Relaxed structures: Pm-3m Ni3Si(110) on P63/mmc MnSb(10-10)

3 cells of Ni3Si(110) on 2 of MnSb(10-10), with [1-11] along [0001]; the film is strained by −2.6% and −3.8% in the plane and +2.9% along its normal. The learned potential PET-MAD placed the film on the substrate, for up to three pairs of terminations. DFT then relaxed up to 6 Å on each side of the interface, with the rest of the substrate held and the rest of the film rigid, and the same atoms of each slab alone.

The interface (16 Mn, 45 Ni, 16 Sb and 15 Si atoms), relaxed in r2SCAN+rVV10:
92
Lattice="0 5.7632 0 -8.2493 0 0 0 0 40.32" pbc="T T F"
Sb -4.125 1.441 7.359
Sb 0 1.441 7.359
Mn -6.187 0 8.55
Mn -2.062 0 8.55
Mn -6.187 2.882 8.55
Mn -2.062 2.882 8.55
Sb -4.125 4.322 9.74
Sb 0 4.322 9.74
Sb -6.187 1.441 10.931
Sb -2.062 1.441 10.931
Mn -4.125 0 12.122
Mn 0 0 12.122
Mn -4.125 2.882 12.122
Mn 0 2.882 12.122
Sb -6.187 4.322 13.312
Sb -2.062 4.322 13.312
Sb -4.125 1.441 14.503
Sb 0 1.441 14.503
Mn -6.187 2.887 15.689
Mn -2.06 2.888 15.682
Mn -6.187 5.758 15.69
Mn -2.065 5.757 15.683
Sb -4.124 4.314 16.913
Sb -0.001 4.328 16.912
Sb -2.063 1.441 18.043
Sb -6.187 1.441 18.055
Mn -4.117 0.08 19.309
Mn -0.043 0.096 19.338
Mn -4.084 2.783 19.344
Mn -0.008 2.799 19.314
Sb -6.189 4.325 20.097
Sb -2.063 4.323 20.209
Ni -7.003 0.587 21.516
Ni -2.961 0.647 21.497
Ni -1.173 2.234 21.497
Ni -5.382 2.295 21.515
Ni -8.18 4.287 21.597
Ni -4.2 4.356 21.597
Si -0.679 0.447 22.822
Si -3.455 2.434 22.822
Ni -2.066 4.322 22.777
Ni -4.9 0.456 22.873
Ni -7.483 2.424 22.875
Si -6.191 4.321 22.938
Ni -2.758 0.489 24.037
Ni -1.377 2.391 24.036
Ni -6.912 0.491 24.127
Ni -5.47 2.388 24.127
Ni -4.102 4.31 24.11
Ni -0.033 4.333 24.111
Si -2.067 4.322 25.342
Si -4.809 0.473 25.355
Ni -0.717 0.491 25.352
Si -7.574 2.406 25.356
Ni -3.417 2.389 25.352
Ni -6.192 4.321 25.355
Ni -6.882 0.481 26.616
Ni -2.758 0.474 26.605
Ni -5.501 2.398 26.615
Ni -1.376 2.405 26.606
Ni -4.127 4.317 26.613
Ni -0.008 4.326 26.613
Ni -4.817 0.479 27.869
Si -0.692 0.479 27.869
Ni -7.567 2.4 27.869
Si -3.442 2.4 27.869
Si -6.192 4.321 27.869
Ni -2.067 4.321 27.869
Ni -6.877 0.482 29.116
Ni -2.756 0.478 29.114
Ni -5.506 2.4 29.114
Ni -1.378 2.403 29.116
Ni -4.128 4.324 29.116
Ni -0.006 4.321 29.114
Ni -0.692 0.48 30.349
Ni -3.442 2.401 30.349
Ni -6.191 4.322 30.349
Si -4.816 0.481 30.379
Si -7.565 2.402 30.379
Si -2.066 4.323 30.379
Ni -2.756 0.477 31.649
Ni -5.506 2.398 31.649
Ni -0.006 4.319 31.649
Ni -6.878 0.483 31.65
Ni -1.379 2.404 31.65
Ni -4.129 4.325 31.65
Si -0.693 0.481 32.734
Si -3.442 2.401 32.734
Si -6.192 4.323 32.734
Ni -4.816 0.481 32.875
Ni -7.566 2.402 32.875
Ni -2.067 4.323 32.875

The strained slab of Pm-3m Ni3Si(110) alone (45 Ni and 15 Si atoms), relaxed in r2SCAN+rVV10:
60
Lattice="0 5.7632 0 -8.2493 0 0 0 0 25.6" pbc="T T F"
Ni -6.872 0.472 7.159
Ni -2.739 0.501 7.159
Ni -5.489 2.422 7.159
Ni -1.373 2.393 7.159
Ni -8.239 4.343 7.159
Ni -4.123 4.314 7.159
Ni -4.806 0.486 8.338
Si -0.682 0.486 8.287
Ni -7.556 2.407 8.338
Si -3.431 2.408 8.287
Si -6.181 4.329 8.287
Ni -2.057 4.328 8.338
Ni -6.87 0.487 9.621
Ni -2.743 0.486 9.621
Ni -5.493 2.407 9.621
Ni -1.37 2.408 9.621
Ni -8.243 4.328 9.621
Ni -4.12 4.329 9.621
Si -4.806 0.486 10.858
Ni -0.682 0.486 10.859
Si -7.556 2.407 10.858
Ni -3.432 2.407 10.859
Ni -6.181 4.328 10.859
Si -2.057 4.328 10.858
Ni -6.868 0.486 12.128
Ni -2.746 0.485 12.127
Ni -5.495 2.406 12.127
Ni -1.368 2.408 12.128
Ni -8.245 4.327 12.127
Ni -4.118 4.329 12.128
Ni -4.807 0.486 13.38
Si -0.682 0.486 13.38
Ni -7.556 2.407 13.38
Si -3.432 2.407 13.38
Si -6.181 4.328 13.38
Ni -2.057 4.328 13.38
Ni -6.867 0.488 14.628
Ni -2.745 0.485 14.626
Ni -5.495 2.406 14.626
Ni -1.367 2.41 14.628
Ni -8.245 4.327 14.626
Ni -4.117 4.331 14.628
Si -4.805 0.487 15.89
Ni -0.681 0.486 15.861
Si -7.555 2.408 15.89
Ni -3.431 2.408 15.861
Ni -6.181 4.329 15.861
Si -2.055 4.33 15.89
Ni -6.868 0.489 17.162
Ni -2.746 0.483 17.16
Ni -5.496 2.405 17.16
Ni -1.368 2.411 17.162
Ni -8.245 4.325 17.16
Ni -4.118 4.332 17.162
Si -0.682 0.487 18.245
Si -3.432 2.408 18.245
Si -6.182 4.329 18.245
Ni -4.806 0.488 18.387
Ni -7.556 2.409 18.387
Ni -2.056 4.33 18.387

The interface (16 Mn, 45 Ni, 16 Sb and 15 Si atoms), relaxed in r2SCAN+rVV10:
92
Lattice="0 5.7632 0 -8.2493 0 0 0 0 40.32" pbc="T T F"
Sb -4.125 1.441 7.077
Sb 0 1.441 7.077
Mn -6.187 0 8.268
Mn -2.062 0 8.268
Mn -6.187 2.882 8.268
Mn -2.062 2.882 8.268
Sb -4.125 4.322 9.458
Sb 0 4.322 9.458
Sb -6.187 1.441 10.649
Sb -2.062 1.441 10.649
Mn -4.125 0 11.84
Mn 0 0 11.84
Mn -4.125 2.882 11.84
Mn 0 2.882 11.84
Sb -6.187 4.322 13.03
Sb -2.062 4.322 13.03
Sb -4.125 1.441 14.221
Sb 0 1.441 14.221
Mn -6.168 2.913 15.396
Mn -2.084 2.872 15.429
Mn -6.207 5.748 15.378
Mn -2.038 5.74 15.358
Sb 0.001 4.255 16.611
Sb -4.124 4.463 16.625
Sb -6.38 1.443 17.639
Sb -1.978 1.363 17.74
Mn -4.255 2.784 18.72
Mn -8.232 5.627 18.967
Mn -3.761 5.725 19.356
Ni -5.895 1.226 20.03
Sb -2.032 3.681 20.021
Sb -6.119 4.4 20.265
Mn -8.05 2.183 20.596
Ni -3.762 1.912 20.99
Ni -1.296 0.119 21.054
Ni -7.195 0.231 21.971
Ni -4.27 4.101 21.954
Si -5.723 2.088 22.212
Ni -1.685 2.303 22.164
Si -3.099 0.29 22.377
Si -0.317 4.189 22.407
Ni -7.809 2.19 23.34
Ni -6.396 4.059 23.317
Ni -5.117 0.222 23.454
Ni -0.984 0.336 23.499
Ni -3.755 2.222 23.488
Ni -2.389 4.155 23.509
Si -7.162 0.266 24.676
Ni -5.814 2.178 24.701
Si -1.661 2.219 24.728
Ni -0.252 4.111 24.708
Ni -3.055 0.293 24.769
Si -4.429 4.117 24.763
Ni -5.12 0.283 25.992
Ni -0.967 0.27 25.98
Ni -7.859 2.19 25.967
Ni -3.74 2.208 25.988
Ni -6.474 4.113 25.962
Ni -2.337 4.115 25.997
Ni -7.169 0.271 27.246
Si -3.044 0.271 27.246
Si -5.794 2.192 27.246
Ni -1.669 2.192 27.246
Ni -4.419 4.113 27.246
Si -0.294 4.113 27.246
Ni -5.105 0.275 28.487
Ni -0.978 0.277 28.499
Ni -7.854 2.196 28.487
Ni -3.728 2.198 28.499
Ni -6.478 4.119 28.499
Ni -2.355 4.117 28.487
Ni -3.038 0.281 29.739
Ni -5.788 2.202 29.739
Ni -0.288 4.123 29.739
Si -7.168 0.27 29.75
Si -1.669 2.191 29.75
Si -4.419 4.112 29.75
Ni -5.13 0.236 30.963
Ni -7.879 2.158 30.963
Ni -2.38 4.079 30.963
Ni -0.993 0.263 31.053
Ni -3.742 2.184 31.053
Ni -6.492 4.105 31.053
Si -3.014 0.322 32.154
Si -5.763 2.243 32.154
Si -0.264 4.164 32.154
Ni -7.16 0.28 32.326
Ni -1.661 2.201 32.326
Ni -4.411 4.122 32.326
Ni -4.881 0.587 33.304
Ni -7.631 2.508 33.304
Ni -2.132 4.429 33.304

The strained slab of Pm-3m Ni3Si(110) alone (45 Ni and 15 Si atoms), relaxed in r2SCAN+rVV10:
60
Lattice="0 5.7632 0 -8.2493 0 0 0 0 25.6" pbc="T T F"
Ni -0.773 0.312 6.69
Ni -7.497 2.434 6.684
Ni -3.651 1.957 6.752
Ni -1.425 2.378 7.724
Ni -4.054 4.191 7.738
Ni -6.848 0.386 7.759
Si -5.535 2.322 7.84
Si -8.237 4.254 7.809
Si -2.71 0.329 7.872
Ni -4.77 0.394 8.963
Ni -6.165 4.236 8.968
Ni -2.01 4.25 9.019
Ni -0.671 0.431 9.072
Ni -7.58 2.328 9.064
Ni -3.398 2.342 9.095
Si -6.836 0.393 10.285
Ni -2.741 0.392 10.316
Ni -5.488 2.312 10.282
Si -1.365 2.327 10.32
Si -4.116 4.248 10.291
Ni -8.217 4.256 10.306
Ni -4.802 0.399 11.549
Ni -6.16 4.237 11.548
Ni -0.665 0.402 11.562
Ni -7.544 2.321 11.559
Ni -3.43 2.323 11.568
Ni -2.044 4.239 11.56
Ni -6.857 0.4 12.816
Si -2.732 0.4 12.816
Si -5.482 2.321 12.816
Ni -1.357 2.321 12.816
Si -8.232 4.242 12.816
Ni -4.107 4.242 12.816
Ni -4.792 0.403 14.058
Ni -0.666 0.405 14.069
Ni -7.542 2.325 14.058
Ni -3.416 2.326 14.069
Ni -6.166 4.247 14.069
Ni -2.042 4.246 14.058
Si -6.856 0.399 15.32
Ni -2.726 0.41 15.309
Ni -5.476 2.331 15.309
Si -1.357 2.32 15.32
Si -4.106 4.241 15.32
Ni -8.225 4.252 15.309
Ni -4.817 0.365 16.533
Ni -7.567 2.287 16.533
Ni -2.067 4.207 16.533
Ni -0.68 0.392 16.623
Ni -3.43 2.313 16.623
Ni -6.18 4.234 16.623
Si -2.701 0.451 17.724
Si -5.451 2.372 17.724
Si -8.201 4.293 17.724
Ni -6.848 0.409 17.896
Ni -1.349 2.33 17.896
Ni -4.098 4.251 17.896
Ni -4.569 0.716 18.875
Ni -7.319 2.637 18.875
Ni -1.819 4.558 18.875

The interface (16 Mn, 45 Ni, 16 Sb and 15 Si atoms), relaxed in r2SCAN+rVV10:
92
Lattice="0 5.7632 0 -8.2493 0 0 0 0 40.32" pbc="T T F"
Sb -4.125 1.441 7.34
Sb 0 1.441 7.34
Mn -6.187 0 8.53
Mn -2.062 0 8.53
Mn -6.187 2.882 8.53
Mn -2.062 2.882 8.53
Sb -4.125 4.322 9.721
Sb 0 4.322 9.721
Sb -6.187 1.441 10.912
Sb -2.062 1.441 10.912
Mn -4.125 0 12.102
Mn 0 0 12.102
Mn -4.125 2.882 12.102
Mn 0 2.882 12.102
Sb -6.187 4.322 13.293
Sb -2.062 4.322 13.293
Sb -4.125 1.441 14.484
Sb 0 1.441 14.484
Mn -6.197 0.015 15.659
Mn -2.055 0.002 15.664
Mn -6.213 2.9 15.672
Mn -2.045 2.884 15.658
Sb -4.128 4.314 16.805
Sb -0.003 4.332 16.87
Sb -6.217 1.421 18.057
Sb -1.991 1.565 18.059
Mn -3.918 0.037 19.137
Mn -4.281 2.857 19.228
Mn -0.103 5.762 19.242
Sb -2.017 4.012 20.01
Sb -6.079 4.69 20.203
Mn -7.675 2.454 20.264
Ni -4.035 4.409 21.59
Ni -7.084 0.546 21.732
Ni -1.444 2.449 21.839
Si -5.543 2.389 21.939
Si -2.825 0.588 22.015
Si -0.103 4.411 22.134
Ni -4.892 0.51 23.075
Ni -7.611 2.461 23.084
Ni -3.554 2.494 23.084
Ni -6.191 4.361 23.055
Ni -0.797 0.571 23.164
Ni -2.179 4.393 23.171
Si -6.948 0.538 24.383
Ni -2.861 0.567 24.419
Ni -5.574 2.45 24.382
Si -1.456 2.473 24.421
Si -4.209 4.391 24.433
Ni -0.06 4.386 24.421
Ni -7.635 2.455 25.647
Ni -6.261 4.379 25.646
Ni -0.775 0.544 25.669
Ni -4.907 0.551 25.661
Ni -3.525 2.478 25.662
Ni -2.14 4.395 25.671
Ni -6.96 0.539 26.916
Si -2.837 0.551 26.937
Si -5.584 2.467 26.932
Ni -1.455 2.469 26.918
Ni -4.209 4.393 26.922
Si -0.077 4.383 26.941
Ni -4.896 0.547 28.185
Ni -0.771 0.547 28.185
Ni -7.646 2.468 28.185
Ni -3.521 2.468 28.185
Ni -6.271 4.389 28.185
Ni -2.146 4.389 28.185
Si -6.957 0.547 29.436
Ni -2.833 0.547 29.432
Ni -5.583 2.468 29.432
Si -1.458 2.468 29.436
Si -4.207 4.389 29.436
Ni -0.083 4.389 29.432
Ni -4.896 0.547 30.663
Ni -0.772 0.545 30.666
Ni -7.645 2.468 30.663
Ni -3.522 2.466 30.666
Ni -6.272 4.387 30.666
Ni -2.146 4.389 30.663
Ni -6.957 0.548 31.923
Ni -1.458 2.469 31.923
Ni -4.207 4.39 31.923
Si -2.832 0.549 31.982
Si -5.582 2.47 31.982
Si -0.082 4.391 31.982
Ni -0.778 0.528 33.104
Ni -4.885 0.571 33.102
Ni -3.528 2.45 33.104
Ni -7.634 2.492 33.102
Ni -6.278 4.371 33.104
Ni -2.135 4.413 33.102

The strained slab of Pm-3m Ni3Si(110) alone (45 Ni and 15 Si atoms), relaxed in r2SCAN+rVV10:
60
Lattice="0 5.7632 0 -8.2493 0 0 0 0 25.6" pbc="T T F"
Ni -6.855 0.442 7.18
Ni -1.355 2.363 7.18
Ni -4.105 4.284 7.18
Si -5.48 2.363 7.35
Si -2.73 0.442 7.35
Si -8.23 4.285 7.35
Ni -4.793 0.437 8.4
Ni -0.668 0.447 8.401
Ni -7.543 2.358 8.4
Ni -3.417 2.368 8.401
Ni -6.167 4.29 8.4
Ni -2.043 4.279 8.4
Si -6.855 0.442 9.706
Ni -2.73 0.442 9.725
Ni -5.48 2.363 9.725
Si -1.355 2.363 9.706
Ni -8.23 4.284 9.725
Si -4.105 4.284 9.706
Ni -4.795 0.441 10.951
Ni -0.666 0.443 10.951
Ni -7.544 2.362 10.951
Ni -3.416 2.364 10.951
Ni -6.166 4.285 10.951
Ni -2.045 4.283 10.951
Ni -6.855 0.442 12.209
Si -2.73 0.442 12.234
Si -5.48 2.363 12.234
Ni -1.356 2.363 12.209
Si -8.23 4.284 12.233
Ni -4.105 4.284 12.209
Ni -4.793 0.441 13.468
Ni -0.668 0.441 13.468
Ni -7.543 2.362 13.468
Ni -3.418 2.362 13.468
Ni -6.168 4.284 13.468
Ni -2.043 4.284 13.468
Si -6.854 0.442 14.719
Ni -2.731 0.442 14.715
Ni -5.48 2.363 14.715
Si -1.355 2.363 14.719
Ni -8.23 4.284 14.715
Si -4.105 4.284 14.719
Ni -4.793 0.442 15.946
Ni -0.67 0.44 15.95
Ni -7.543 2.363 15.946
Ni -3.42 2.361 15.95
Ni -6.169 4.282 15.95
Ni -2.043 4.284 15.946
Ni -6.854 0.443 17.206
Ni -1.355 2.364 17.206
Ni -4.105 4.285 17.206
Si -2.729 0.444 17.265
Si -5.479 2.365 17.265
Si -8.229 4.286 17.265
Ni -0.675 0.423 18.387
Ni -4.782 0.466 18.385
Ni -3.425 2.344 18.387
Ni -7.532 2.387 18.385
Ni -6.175 4.266 18.387
Ni -2.032 4.308 18.385
